Relaxed structures: amorphous SiO2/HfO2 with an oxide layer of 75% Ga and 25% Sr

Each slab has the added oxide between SiO2 below and HfO2 above. Learned potentials melted, quenched and relaxed it. DFT then relaxed only its middle, for up to 12 steps.

A slab (Ga6Hf24O107Si24Sr2), relaxed in r2SCAN:
163
Lattice="10.5 0 0 0 10.5 0 0 0 29" pbc="T T F"
O 7.549 8.555 5.346
O 9.002 6.321 5.528
O 10.416 8.448 5.483
O 5.518 10.246 5.691
O 6.22 2.295 5.878
Si 8.935 7.883 5.888
O 3.552 1.296 5.988
O 8.865 1.651 6.071
O 2.024 6.709 6.14
O 2.268 9.375 6.1
O 0.997 1.225 6.216
O 8.237 4.099 6.338
O 0.493 4.634 6.286
Si 5.123 1.172 6.368
Si 1.264 8.144 6.387
Si 6.49 9.203 6.425
Si 2.34 0.419 6.622
Si 7.66 2.62 6.59
Si 9.44 5.14 6.556
Si 10.136 1.412 7.041
Si 1.809 5.321 7.007
O 3.163 4.462 7.309
O 5.609 8.139 7.281
O 8.773 8.165 7.496
O 7.305 10.165 7.474
O 9.89 0.076 7.92
O 0.75 8.021 7.936
O 5.156 1.197 8.006
O 9.471 5.821 8.034
O 10.246 2.674 8.07
O 2.434 0.303 8.232
O 7.465 2.416 8.194
Si 8.641 9.618 8.198
O 1.423 5.681 8.56
O 5.323 3.706 8.706
Si 4.047 4.688 8.701
O 4.529 6.225 8.712
Si 0.167 6.698 8.732
Si 5.025 7.752 8.757
Si 6.013 2.256 8.903
O 3.753 8.69 9.173
Si 2.925 10.025 9.581
Si 0.099 2.681 9.672
O 6.263 7.82 9.776
O 8.381 9.479 9.77
O 1.665 2.26 10.07
O 3.19 4.44 10.054
O 10.265 7.048 10.236
O 0.336 4.183 10.308
O 6.126 1.778 10.404
O 3.891 0.414 10.529
O 1.684 9.554 10.536
O 9.624 1.857 10.642
Si 1.892 3.76 10.726
Si 7.249 8.732 10.666
Si 5.303 0.667 11.251
O 6.244 9.823 11.323
O 8.094 7.747 11.629
Si 9.629 7.201 11.725
Si 1.203 9.531 12.081
Si 9.748 1.418 12.222
O 2.088 3.998 12.308
O 4.985 5.095 12.334
O 0.037 8.411 12.405
O 0.567 0.464 12.489
O 8.46 0.52 12.475
O 9.695 5.91 12.663
O 5.246 1.163 12.764
Ga 3.29 5.208 12.768
O 7.295 3.997 12.945
O 2.424 9.144 13.097
O 9.842 2.67 13.283
Ga 9.014 4.391 13.399
Si 5.995 4.712 13.534
Hf 6.896 0.41 13.699
O 2.844 6.588 13.752
O 6.937 9.018 13.79
Si 2.761 8.082 14.308
O 6.376 6.012 14.452
O 5.189 3.821 14.668
Ga 6.245 7.752 14.815
O 4.271 8.538 14.947
Sr 9.713 9.321 15.016
O 8.302 0.929 15.094
O 8.967 4.235 15.248
O 5.742 0.749 15.407
O 1.642 8.216 15.457
O 3.28 1.278 15.604
Ga 4.777 2.346 15.567
O 0.509 1.096 15.747
Hf 9.465 2.345 15.697
Ga 4.231 10.158 15.919
O 7.508 8.004 16.14
Sr 6.935 4.802 16.744
Hf 1.903 1.45 17.1
O 2.939 3.269 17.222
O 5.513 2.655 17.294
O 10.474 9.379 17.314
O 2.703 9.954 17.267
O 0.35 3.134 17.386
O 2.871 6.379 17.395
O 8.274 2.352 17.515
O 0.311 6.384 17.494
O 5.633 6.712 17.547
O 5.269 9.9 17.497
Hf 1.6 8.105 17.561
Ga 6.686 1.253 17.846
Hf 1.712 4.792 17.856
Hf 6.721 8.417 17.901
O 7.759 10.302 18.207
O 8.45 4.804 18.691
O 2.993 1.316 18.994
Hf 4.266 3.048 18.994
Hf 9.549 3.078 18.956
Hf 4.275 6.456 18.982
O 8.333 7.952 18.984
Hf 9.558 9.791 18.98
Hf 9.567 6.389 19.061
O 3.005 8.223 19.107
Hf 3.978 9.992 19.081
O 10.414 1.159 19.342
O 3.006 4.708 19.342
O 5.5 4.662 19.447
O 5.608 1.266 19.467
O 0.378 4.663 19.506
O 0.37 8.168 19.504
O 5.482 8.273 19.572
O 4.37 2.947 21.145
O 9.622 2.95 21.135
O 4.372 6.444 21.144
O 9.623 6.443 21.134
O 4.375 9.944 21.142
O 9.626 9.943 21.134
O 1.65 2.939 21.336
O 6.897 2.943 21.34
O 1.65 6.439 21.338
O 6.899 6.442 21.34
O 1.653 9.939 21.333
O 6.9 9.942 21.335
Hf 0.54 1.188 21.618
Hf 5.787 1.191 21.628
Hf 0.537 4.689 21.621
Hf 5.785 4.693 21.63
Hf 0.54 8.188 21.619
Hf 5.788 8.192 21.628
Hf 3.121 2.938 22.729
Hf 8.375 2.942 22.722
Hf 3.122 6.438 22.729
Hf 8.376 6.44 22.723
Hf 3.122 9.938 22.726
Hf 8.376 9.94 22.72
O 1.976 1.187 23.15
O 4.418 1.192 23.1
O 7.231 1.191 23.149
O 9.67 1.194 23.088
O 4.416 4.693 23.103
O 9.668 4.694 23.096
O 4.418 8.191 23.099
O 9.67 8.19 23.091
O 1.975 4.686 23.151
O 7.228 4.692 23.153
O 1.976 8.19 23.15
O 7.23 8.193 23.151

A slab (Ga6Hf24O107Si24Sr2), relaxed in r2SCAN:
163
Lattice="10.5 0 0 0 10.5 0 0 0 28" pbc="T T F"
O 5.884 4.93 5.004
O 6.747 2.186 5.09
O 7.482 9.965 5.156
O 4.007 6.961 5.288
O 6.456 7.503 5.302
O 4.28 2.982 5.453
O 2.08 8.963 5.496
O 2.395 1.121 5.572
O 1.597 6.34 5.625
Si 5.82 3.424 5.66
O 1.711 3.65 5.656
Si 5.43 6.338 5.731
Si 7.099 0.85 5.956
Si 2.645 7.499 5.978
O 8.898 7.745 6.014
Si 7.484 8.54 5.968
Si 2.865 2.581 6.093
O 9.919 5.189 6.075
Si 1.023 4.974 6.267
Si 1.762 10.338 6.327
O 0.201 0.15 6.656
O 5.765 0.5 6.856
Si 9.241 6.435 6.905
O 8.332 1.097 6.976
O 6.34 3.605 7.2
O 5.428 6.012 7.346
O 7.07 8.876 7.516
O 7.943 5.783 7.596
O 2.886 7.628 7.582
O 3.097 2.569 7.692
Si 9.657 0.679 7.787
O 2.472 10.2 7.77
O 1.308 4.886 7.869
Si 6.574 5.019 7.983
O 10.321 6.966 8.026
Si 6.027 9.979 8.107
Si 3.154 8.936 8.504
O 10.076 2.051 8.581
O 4.735 9.194 8.634
O 9.512 10.04 8.907
Si 0.431 5.74 8.964
Si 2.873 2.45 9.318
O 6.622 0.205 9.396
O 9.879 4.593 9.46
O 6.554 4.843 9.574
Si 10.407 3.072 9.778
O 2.912 0.946 9.936
O 1.518 3.129 9.861
O 2.595 8.867 10.005
O 4.044 3.224 10.137
O 1.084 6.379 10.3
Si 9.789 9.901 10.482
O 9.834 8.333 10.838
Si 6.897 0.517 10.936
Si 2.293 10.25 10.861
O 0.694 0.045 10.965
O 9.762 2.537 11.12
Si 6.61 5.302 11.145
O 6.84 2.082 11.16
O 8.414 10.416 11.258
O 6.321 6.845 11.37
Si 0.451 7.311 11.55
Si 4.248 3.409 11.742
O 5.429 4.482 11.919
O 7.956 4.718 11.909
Ga 8.221 2.841 11.962
Sr 3.713 6.898 11.966
O 5.86 10.311 12.001
O 1.63 8.063 12.247
O 3.207 10.233 12.187
O 3.021 4.268 12.386
O 9.91 6.501 12.489
Sr 7.899 8.254 12.535
O 4.436 2.027 12.553
Si 4.527 0.431 12.838
O 0.64 3.897 13.357
Hf 9.472 4.84 13.517
O 8.588 2.841 13.757
Si 2.111 4.427 13.752
O 1.988 6.003 14.061
O 4.436 7.008 14.251
O 4.605 0.042 14.38
O 8.642 10.123 14.459
O 7.344 7.523 14.652
O 2.7 3.525 14.949
Ga 2.856 7.137 15.206
Hf 8.752 1.449 15.294
O 9.431 5.461 15.285
Ga 5.831 6.781 15.355
Ga 7.902 8.987 15.709
O 0.093 1.829 15.967
O 2.728 8.839 16.073
Ga 1.563 2.917 16.195
Hf 4.622 9.903 16.301
O 6.626 10.169 16.312
O 7.379 2.252 16.404
O 6.482 5.462 16.461
Ga 8.312 5.93 16.586
O 5.435 8.042 16.643
O 2.796 6.462 16.9
O 8.443 7.766 17.026
O 2.258 1.449 17.142
O 8.939 0.305 17.258
O 1.179 4.335 17.359
O 4.994 0.899 17.681
Hf 0.314 0.767 17.907
Hf 7.087 1.068 17.943
O 8.439 4.585 17.855
O 4.552 3.631 18.042
O 0.274 9.027 18.036
Hf 2.229 8.262 18.054
Hf 3.075 5.009 18.316
Hf 6.298 4.603 18.429
O 4.043 9.039 18.422
O 10.085 2.373 18.707
Hf 10.201 4.36 18.745
O 4.796 6.12 18.721
Hf 5.728 7.935 18.677
Hf 3.409 1.481 18.78
O 9.98 6.401 18.891
Hf 9.192 8.088 18.89
O 6.987 2.794 19.143
O 7.207 9.583 19.076
O 2.034 10.381 19.073
O 2.1 6.555 19.232
O 7.244 6.599 19.18
O 2.351 3.092 19.262
O 0.53 1.192 20.791
O 5.781 1.19 20.793
O 0.526 4.679 20.801
O 5.777 4.679 20.795
O 0.528 8.178 20.791
O 5.779 8.18 20.788
O 3.054 1.182 20.982
O 8.305 1.186 20.989
O 3.051 4.678 20.995
O 8.302 4.683 20.998
O 3.05 8.176 20.979
O 8.302 8.184 20.986
Hf 1.935 2.929 21.281
Hf 7.186 2.933 21.283
Hf 1.934 6.427 21.28
Hf 7.187 6.432 21.278
Hf 1.939 9.93 21.268
Hf 7.189 9.934 21.276
Hf 4.521 1.179 22.372
Hf 9.774 1.183 22.376
Hf 4.522 4.677 22.378
Hf 9.77 4.682 22.384
Hf 4.519 8.177 22.368
Hf 9.771 8.182 22.373
O 5.81 6.431 22.744
O 0.562 9.934 22.735
O 5.81 9.93 22.74
O 0.562 2.929 22.755
O 3.371 2.925 22.807
O 5.81 2.931 22.752
O 8.623 2.932 22.812
O 0.561 6.434 22.752
O 3.372 6.432 22.804
O 8.621 6.437 22.806
O 3.372 9.927 22.793
O 8.623 9.933 22.804

A slab (Ga6Hf24O107Si24Sr2), relaxed in r2SCAN:
163
Lattice="10.5 0 0 0 10.5 0 0 0 29" pbc="T T F"
O 0.84 8.941 5.356
O 9.098 7.178 5.599
O 3.725 9.862 5.62
O 5.346 7.885 5.675
O 6.382 10.398 5.81
O 1.665 0.791 5.923
O 8.989 4.465 5.861
O 8.192 1.866 6.016
O 2.261 3.598 6.088
O 4.191 5.452 6.052
O 6.791 5.821 6.076
Si 9.937 8.491 6.135
Si 2.143 9.735 6.061
Si 5.168 9.394 6.243
O 8.937 9.77 6.225
Si 8.383 5.905 6.345
Si 7.77 0.373 6.524
Si 5.375 6.476 6.474
Si 1.586 2.216 6.685
Si 9.028 3.075 6.713
O 0.037 2.566 6.891
Si 2.922 4.879 6.879
O 1.899 6.135 7.118
O 2.336 8.826 7.422
O 10.449 7.977 7.59
Si 1.474 7.513 7.898
O 5.347 9.317 7.872
O 8.534 5.994 7.971
O 7.542 0.557 8.12
O 2.355 1.893 8.072
O 5.153 6.781 8.071
O 8.458 3.424 8.211
O 3.437 4.273 8.31
Si 5.214 8.133 8.986
Si 2.932 2.97 9.125
Si 8.52 4.809 9.081
O 1.77 7.609 9.482
Si 7.097 10.238 9.508
O 6.745 8.623 9.579
O 4.066 2.173 9.939
O 3.04 10.15 9.921
O 9.839 5.129 9.962
O 7.228 4.743 10.051
O 5.77 0.386 10.239
O 1.777 3.366 10.19
O 4.237 7.978 10.214
Si 2.748 8.588 10.353
Si 4.175 0.675 10.533
O 8.281 0.154 10.58
O 0.063 1.533 10.977
O 10.405 9.31 11.318
Si 9.685 0.249 11.447
Si 0.987 2.798 11.501
Si 6.925 5.096 11.64
Si 9.918 5.369 11.575
O 5.878 6.228 11.907
O 2.253 8.415 11.868
O 0.227 6.715 11.968
O 3.987 0.591 12.105
O 0.142 4.035 12.129
O 8.445 5.457 12.194
Si 0.677 8.233 12.278
O 6.451 3.667 12.407
Sr 6.866 1.264 12.627
O 1.956 2.327 12.675
O 9.209 0.537 12.958
Si 4.181 0.435 13.748
Sr 5.577 7.643 13.786
O 0.529 8.637 13.823
O 5.545 10.116 13.815
Ga 2.866 3.096 14.011
Ga 5.66 4.165 14.016
O 3.901 4.692 14.074
O 4.371 2.022 14.184
O 6.882 5.494 14.453
O 2.921 10.327 14.547
O 8.294 8.829 14.601
Ga 9.2 10.431 14.694
O 3.172 7.536 14.794
O 7.939 1.196 15.201
Hf 1.807 8.888 15.327
O 1.864 3.837 15.371
O 6.427 3.258 15.59
Hf 2.909 5.738 15.675
O 9.637 3.819 15.791
O 0.135 0.007 15.857
Hf 7.99 4.848 15.874
Si 8.08 8.105 16.003
Si 6.833 1.767 16.194
O 8.957 6.687 16.18
O 6.571 7.592 16.2
O 1.209 7.035 16.285
O 4.617 5.841 16.529
O 5.726 0.695 16.64
Hf 0.677 3.592 17.032
O 8.626 9.05 17.209
Ga 10.402 6.731 17.457
O 1.792 9.323 17.511
O 1.891 1.861 17.583
O 2.139 5.019 17.573
O 7.364 2.35 17.682
Hf 0.461 0.376 17.812
O 7.168 5.192 17.766
Hf 5.662 6.874 17.888
O 10.021 2.248 18.199
O 10.049 5.003 18.207
Ga 5.613 0.131 18.347
O 6.211 8.857 18.41
Ga 5.998 3.717 18.508
O 3.879 7.447 18.603
O 4.809 2.378 18.738
O 9.48 7.331 18.984
O 4.924 5.136 19.064
Hf 8.095 8.913 19.153
O 4.022 10.452 19.175
O 9.452 10.499 19.186
Hf 8.446 1.795 19.322
Hf 3 1.853 19.285
Hf 2.97 5.528 19.296
Hf 2.704 8.904 19.258
Hf 8.469 5.546 19.383
O 6.997 0.346 19.72
O 1.62 0.231 19.775
O 2.123 3.66 19.836
O 7.415 3.672 19.841
O 7.096 7.01 19.765
O 1.75 7.133 19.859
O 3.041 1.913 21.462
O 8.289 1.925 21.454
O 3.043 5.419 21.46
O 8.293 5.411 21.453
O 3.039 8.916 21.461
O 8.287 8.912 21.453
O 0.515 1.918 21.648
O 5.763 1.918 21.648
O 5.766 5.416 21.646
O 0.513 8.918 21.648
O 5.762 8.918 21.649
O 0.518 5.419 21.653
Hf 1.632 0.167 21.944
Hf 6.879 0.168 21.936
Hf 1.635 3.667 21.944
Hf 6.886 3.667 21.939
Hf 1.634 7.168 21.946
Hf 6.881 7.167 21.936
Hf 4.301 1.915 23.044
Hf 9.547 1.917 23.038
Hf 4.303 5.415 23.042
Hf 9.547 5.415 23.04
Hf 4.297 8.915 23.045
Hf 9.546 8.915 23.037
O 3.006 0.166 23.416
O 8.256 0.168 23.402
O 3.011 3.668 23.414
O 8.259 3.669 23.415
O 3.009 7.168 23.417
O 8.257 7.164 23.405
O 0.196 0.167 23.466
O 5.449 0.167 23.468
O 0.2 3.665 23.468
O 5.453 3.666 23.466
O 0.198 7.168 23.469
O 5.451 7.165 23.465

A slab (Ga6Hf24O107Si24Sr2), relaxed in r2SCAN:
163
Lattice="10.5 0 0 0 10.5 0 0 0 29" pbc="T T F"
O 9.739 0.756 5.372
O 1.187 9.284 5.502
O 9.006 8.667 5.7
O 8.738 3.546 5.799
O 8.251 6.157 5.783
Si 10.173 9.781 5.958
O 3.973 8.956 6.101
O 6.047 0.08 6.217
O 2.245 6.961 6.159
Si 9.345 2.083 6.282
O 5.645 2.652 6.308
O 3.972 4.904 6.308
O 6.487 8.022 6.37
Si 2.411 8.58 6.373
Si 8.047 7.609 6.497
Si 8.325 4.835 6.72
O 3.032 2.526 6.826
Si 5.438 9.182 6.776
O 0.265 2.458 6.949
Si 4.377 3.445 6.94
Si 6.451 1.424 7.02
O 8.058 1.578 7.143
Si 2.793 5.747 7.087
Si 1.647 2.975 7.581
O 1.712 4.614 7.559
O 6.914 4.845 7.567
O 10.213 9.863 7.579
O 9.506 5.06 7.833
O 2.159 9.079 7.909
O 8.411 7.379 8.106
O 3.34 6.514 8.399
O 5.422 9.258 8.419
O 4.755 3.789 8.5
O 0.404 7.352 8.502
Si 0.667 8.96 8.523
O 5.941 1.275 8.553
Si 9.608 6.411 8.731
Si 6.05 4.673 8.948
O 1.731 2.239 9.01
Si 5.777 10.444 9.492
O 5.489 6.016 9.678
Si 3.956 6.544 9.863
O 7.037 4.009 10.046
O 0.373 9.438 10.015
O 9.658 5.913 10.272
O 7.174 10.391 10.318
O 10.47 3.285 10.499
O 3.808 7.995 10.5
Si 1.357 2.406 10.555
O 3.01 5.586 10.733
O 4.691 10.373 10.704
Si 10.05 4.653 11.223
O 1.214 1.002 11.29
O 2.473 3.178 11.412
Si 0.175 10.28 11.369
O 9.248 0.442 11.622
Si 7.246 3.779 11.636
Si 4.322 9.048 11.614
Si 7.652 0.603 11.704
O 7.271 2.186 11.844
Si 2.488 4.699 11.942
O 8.707 4.404 12.109
O 0.849 5.053 12.182
O 5.498 8.311 12.421
O 6.093 4.55 12.467
O 0.486 9.287 12.593
O 3.142 9.502 12.627
O 7.022 10.405 13.001
O 3.505 4.8 13.172
Si 1.841 8.895 13.408
O 1.94 7.322 13.631
Si 5.052 4.784 13.718
Ga 6.357 7.635 13.828
Sr 10.269 6.34 14.128
O 7.94 6.95 14.309
O 5.224 6.254 14.41
Ga 7.032 0.206 14.758
O 5.342 3.605 14.778
O 1.782 9.561 14.891
O 2.603 2.934 14.968
O 8.499 1.163 15.216
O 10.093 4.024 15.183
O 6.59 8.935 15.433
Sr 3.385 7.453 15.629
Ga 1.311 3.858 15.768
O 9.834 8.109 15.752
Hf 4.185 2.31 15.884
O 5.787 0.886 15.971
Ga 8.059 7.792 16.026
Hf 8.726 2.884 16.054
Ga 0.551 9.322 16.211
O 1.979 5.566 16.254
O 3.131 0.754 16.499
O 7.413 6.561 17.343
O 7.396 3.655 17.365
O 1.649 8.421 17.512
O 0.397 0.094 17.555
O 1.45 3.444 17.587
O 4.333 3.523 17.598
O 4.391 8.861 17.623
Hf 6.122 10.079 17.635
O 9.626 2.429 17.656
O 4.449 6.151 17.706
O 8.05 9.034 17.682
Hf 2.741 4.992 18.015
Hf 6.151 5.113 18.037
Hf 2.72 10.256 18.067
O 7.519 0.872 18.445
Ga 9.27 10.457 18.517
O 4.789 0.726 18.631
O 9.758 6.627 18.986
Hf 0.668 2.495 19.219
Hf 8.114 2.654 19.224
Hf 7.999 7.572 19.202
O 2.399 1.328 19.321
O 2.49 6.481 19.327
Hf 0.862 7.697 19.28
Hf 4.452 7.653 19.28
Hf 4.2 2.413 19.389
O 6.141 3.598 19.644
O 6.249 6.366 19.595
O 6.154 8.945 19.576
O 9.664 9.034 19.734
O 9.672 1.251 19.804
O 2.702 3.825 19.768
O 9.678 3.855 19.797
O 2.789 9.006 19.79
O 0.909 2.627 21.393
O 4.434 2.628 21.395
O 7.922 2.626 21.398
O 0.924 7.878 21.391
O 4.444 7.88 21.388
O 7.934 7.877 21.393
O 0.926 5.153 21.591
O 4.432 5.155 21.592
O 7.928 5.156 21.597
O 0.925 10.406 21.584
O 4.429 10.407 21.582
O 7.928 10.407 21.591
Hf 2.677 4.047 21.875
Hf 6.18 4.042 21.884
Hf 9.674 4.041 21.881
Hf 2.678 9.296 21.868
Hf 6.18 9.292 21.872
Hf 9.676 9.292 21.874
Hf 0.921 1.379 22.976
Hf 4.426 1.378 22.977
Hf 7.924 1.379 22.983
Hf 0.93 6.631 22.977
Hf 4.435 6.633 22.976
Hf 7.932 6.633 22.983
O 2.668 2.677 23.343
O 2.685 7.931 23.34
O 2.675 0.238 23.394
O 6.171 0.232 23.399
O 9.677 0.233 23.401
O 6.174 2.675 23.361
O 9.668 2.676 23.359
O 2.681 5.491 23.4
O 6.179 5.487 23.408
O 9.683 5.485 23.405
O 6.185 7.929 23.351
O 9.681 7.928 23.354

A slab (Ga6Hf24O107Si24Sr2), relaxed in r2SCAN:
163
Lattice="10.5 0 0 0 10.5 0 0 0 29" pbc="T T F"
O 8.508 2.124 5.499
O 2.84 7.321 5.549
O 8 7.351 5.51
O 0.157 7.94 5.466
O 0.565 1.267 5.653
O 5.884 2.443 5.738
O 5.411 6.386 5.714
O 2.162 9.77 5.663
O 3.276 1.653 5.87
O 7.429 4.682 5.867
O 9.048 9.944 5.865
Si 1.643 8.293 6.046
Si 9.534 1 6.132
Si 9.2 8.319 6.116
Si 7.337 3.072 6.172
Si 6.974 6.236 6.185
Si 1.981 0.748 6.279
Si 3.934 6.487 6.408
O 3.195 5.057 6.633
Si 4.66 1.943 6.688
O 4.979 0.571 7.504
O 1.437 8.235 7.643
O 9.583 1.3 7.735
O 9.196 7.953 7.719
O 7.467 2.858 7.78
O 4.41 3.12 7.777
O 7.012 6.582 7.787
O 4.149 7.168 7.85
O 1.915 0.639 7.924
Si 3.121 4.091 7.921
O 1.792 3.168 8.053
O 7.395 0.229 8.35
Si 8.22 1.629 8.539
Si 8.152 7.243 8.747
Si 5.835 0.018 8.757
Si 1.863 1.843 9.016
O 5.404 9.026 9.113
Si 1.488 8.263 9.205
O 3.169 4.978 9.254
Si 4.35 7.825 9.294
O 8.865 5.946 9.482
O 1.142 6.751 9.665
O 2.979 8.567 9.768
O 5.663 1.147 9.908
O 0.393 9.225 9.902
O 0.566 1.678 10.021
O 8.461 1.959 10.049
O 7.572 8.097 9.989
O 3.035 2.033 10.158
O 4.734 6.646 10.383
Si 3.794 5.321 10.692
Si 9.062 5.454 11.003
Si 1.163 6.395 11.225
O 4.315 3.943 11.323
O 8.199 4.153 11.407
O 0.133 5.158 11.389
Si 5.885 0.903 11.478
Si 8.325 2.565 11.499
Si 7.497 8.659 11.528
Si 0.047 9.181 11.49
Si 0.632 1.575 11.635
O 6.433 9.908 11.575
O 2.603 5.856 11.728
O 8.955 9.405 11.723
Si 3.463 2.545 11.833
O 8.712 6.67 11.97
O 0.764 7.784 12.028
O 0.704 0.018 12.15
O 4.483 1.256 12.172
O 7.046 1.857 12.185
O 9.688 2.103 12.296
O 1.82 2.437 12.283
O 6.877 7.889 12.826
O 3.627 3.225 13.544
Ga 8.868 6.797 13.796
O 9.54 8.51 14.07
Sr 8.906 0.544 14.294
O 9.473 5.193 14.544
Ga 6.311 8.306 14.493
O 6.82 3.354 14.618
Sr 1.924 4.802 14.656
Hf 4.918 2.983 14.996
O 6.66 10.073 14.993
O 1.001 10.467 15.033
O 4.779 7.561 15.095
O 7.641 7.028 15.177
Ga 0.352 8.804 15.205
O 4.014 0.952 15.584
Hf 8.285 4.141 15.718
O 4.262 4.646 15.719
O 1.179 7.283 15.72
O 9.473 2.478 15.827
Ga 2.397 0.273 16.115
Ga 5.659 0.345 16.281
Hf 5 6.307 16.551
Ga 8.371 7.777 16.718
O 9.391 9.388 16.753
O 5.827 2.187 16.892
O 6.68 5.051 16.941
O 1.734 3.758 17.005
O 6.574 7.996 17.113
O 2.681 9.224 17.234
O 3.042 6.193 17.419
Hf 0.089 2.553 17.553
O 9.313 4.267 17.59
Hf 1.529 7.517 17.637
O 1.622 1.056 17.674
O 9.773 7.106 17.777
O 5.982 10.409 18.058
O 9.494 1.193 18.569
Hf 2.493 4.566 18.657
O 5.196 6.584 18.653
Hf 9.533 9.816 18.773
Hf 5.749 1.847 18.851
Hf 5.983 8.495 18.898
Hf 6.376 4.985 18.966
Hf 2.689 10.317 19.027
Hf 9.72 5.484 19.06
O 1.182 6.116 19.099
O 4.431 3.786 19.198
O 3.985 1.214 19.338
O 0.865 9.027 19.266
O 7.273 3.167 19.389
O 0.718 3.578 19.38
O 7.872 6.101 19.45
O 4.079 8.865 19.482
O 7.874 8.901 19.46
O 2.496 4.795 21.077
O 5.993 4.802 21.075
O 9.495 4.796 21.072
O 2.497 10.044 21.076
O 9.492 10.047 21.073
O 5.995 10.051 21.073
O 2.494 2.266 21.269
O 5.994 2.274 21.267
O 9.495 2.269 21.269
O 2.494 7.516 21.27
O 5.994 7.524 21.273
O 9.494 7.519 21.264
Hf 0.745 3.383 21.558
Hf 4.243 3.387 21.558
Hf 7.745 3.388 21.556
Hf 0.745 8.633 21.555
Hf 4.243 8.636 21.56
Hf 7.745 8.638 21.556
Hf 2.494 0.797 22.66
Hf 5.994 0.801 22.657
Hf 9.493 0.798 22.658
Hf 2.494 6.047 22.662
Hf 9.494 6.049 22.656
Hf 5.993 6.05 22.661
O 0.744 4.753 23.03
O 4.245 4.754 23.033
O 7.744 4.755 23.029
O 0.743 10.003 23.027
O 4.245 10.005 23.033
O 7.744 10.005 23.031
O 0.744 1.944 23.088
O 4.243 1.946 23.084
O 7.743 1.948 23.082
O 0.741 7.196 23.084
O 4.242 7.196 23.088
O 7.747 7.198 23.083

A slab (Ga6Hf24O107Si24Sr2), relaxed in r2SCAN:
163
Lattice="10.5 0 0 0 10.5 0 0 0 29" pbc="T T F"
O 2.934 7.616 5.274
O 2.021 5.082 5.428
O 2.283 10.496 5.642
O 10.009 3.853 5.793
O 4.697 5.555 5.832
O 1.854 2.555 6.047
O 7.084 4.106 6.048
Si 3.159 6.142 5.958
Si 1.091 3.98 6.226
Si 2.674 8.983 6.156
O 6.705 0.15 6.406
Si 2.622 1.268 6.626
O 4.266 1.364 6.614
Si 8.585 3.684 6.639
O 9.384 10.019 6.603
Si 6.032 5.204 6.722
O 4.204 9.258 6.733
Si 5.177 0.056 7.013
O 8.49 2.088 6.983
O 6.965 6.523 6.976
O 1.292 8.655 6.987
Si 8.154 0.487 7.134
O 9.471 7.399 7.206
Si 10.236 8.835 7.399
O 2.877 6.383 7.545
O 1.141 4.42 7.792
O 8.774 4.814 7.82
Si 8.352 6.4 7.838
O 2.164 1.002 8.186
O 5.543 4.683 8.196
Si 2.068 5.465 8.608
O 5.476 10.496 8.576
O 8.065 0.122 8.712
O 10.206 9.215 8.979
O 8.035 6.7 9.37
O 3.247 4.779 9.483
O 1.104 6.393 9.502
Si 4.845 4.987 9.675
Si 2.268 1.363 9.8
Si 9.018 9.966 9.799
Si 5.321 0.737 9.983
O 1.45 2.652 10.111
O 3.868 1.416 10.151
O 6.476 1.826 10.265
O 5.035 6.437 10.447
O 9.607 0.645 10.741
O 8.24 8.9 10.717
O 1.693 0.168 10.825
O 5.466 4.034 10.801
Si 8.328 7.297 10.835
Sr 10.056 3.516 10.992
Si 0.866 6.536 11.088
O 5.587 10.099 11.075
O 9.767 6.73 11.298
Si 6.419 2.925 11.485
Si 0.362 0.25 11.742
O 1.24 5.162 11.815
O 1.744 7.662 11.828
O 7.896 3.312 11.925
O 7.232 6.761 11.866
Si 5.613 6.706 11.96
O 10.401 9.324 12.393
O 5.093 8.131 12.549
Si 5.516 9.695 12.603
O 0.217 1.389 12.879
O 5.793 2.259 12.856
O 5.225 5.623 13.115
Si 1.067 8.43 13.1
O 3.284 3.529 13.243
O 4.359 0.057 13.379
O 6.86 9.892 13.506
Ga 4.122 1.983 13.562
Hf 2.136 4.986 13.621
O 1.962 9.469 13.833
Sr 8.191 1.746 13.859
O 0.627 3.717 14.01
O 0.539 7.16 14.072
Ga 1.089 1.915 14.418
O 3.268 6.63 14.389
Si 4.801 6.063 14.658
O 8.618 7.799 14.678
O 2.801 1.37 14.833
Ga 3.365 10.026 14.93
O 5.838 7.174 15.127
Hf 6.934 8.727 15.182
Si 9.843 7.017 15.282
O 1.681 5.279 15.686
O 10.364 2.174 15.787
O 4.695 4.986 15.84
O 9.478 5.514 15.806
Ga 0.243 4.098 15.869
Ga 2.045 7.114 15.985
O 7.873 1.282 16.126
O 5.216 9.716 16.058
O 2.857 8.781 16.151
O 0.109 7.718 16.558
O 4.962 1.792 16.918
O 7.781 9.288 16.887
Hf 6.419 0.583 17.252
O 8.175 3.682 17.422
Hf 9.175 1.966 17.621
O 2.741 6.896 17.703
O 0.194 3.785 17.762
Hf 4.348 5.169 17.831
Hf 4.053 8.821 17.844
O 10.276 0.172 17.891
O 2.999 3.523 17.908
O 5.298 7.098 18.063
Hf 9.345 8.876 18.101
O 2.895 0.078 18.249
Hf 9.09 5.164 18.198
Ga 3.812 1.8 18.317
O 8.295 7.021 18.278
O 5.722 4.23 18.749
O 7.634 1.154 18.77
O 5.766 9.642 18.799
O 0.644 8.72 19.235
Hf 1.579 3.78 19.325
Hf 1.137 0.292 19.494
Hf 1.751 7.098 19.483
Hf 6.665 7.683 19.485
O 0.322 5.586 19.577
O 10.323 1.989 19.741
O 3.047 5.343 19.651
O 5.026 1.68 19.816
O 2.408 1.968 19.8
O 3.474 8.4 19.764
O 8.236 9.235 19.76
O 8.338 4.689 19.958
Hf 6.55 0.351 20.53
Hf 6.46 4.011 20.578
O 5.663 6.058 20.663
O 7.373 2.283 21.148
O 8.024 7.131 21.051
O 5.992 8.663 21.257
O 2.465 10.471 21.255
O 2.1 3.827 21.381
O 2.319 7.087 21.395
O 10.476 10.446 21.379
Hf 3.677 1.835 21.517
Hf 9.315 5.515 21.635
O 10.362 7.305 21.633
Hf 9.282 1.692 21.67
O 4.725 3.653 21.67
Hf 3.619 5.448 21.695
Hf 3.908 8.872 21.704
O 4.903 0.296 21.942
O 9.971 3.611 21.874
O 7.975 0.108 22.038
Hf 8.978 8.815 22.04
O 7.406 5.027 22.415
Hf 6.533 6.891 22.494
O 4.537 7.038 22.755
Hf 1.284 0.045 22.968
Hf 1.108 3.66 23.075
Hf 1.222 7.198 23.094
O 2.496 1.877 23.18
O 2.577 8.923 23.334
O 10.492 1.695 23.362
O 2.488 5.302 23.403
O 0.012 5.485 23.415
O 7.808 8.018 23.445
O 0.049 8.955 23.519
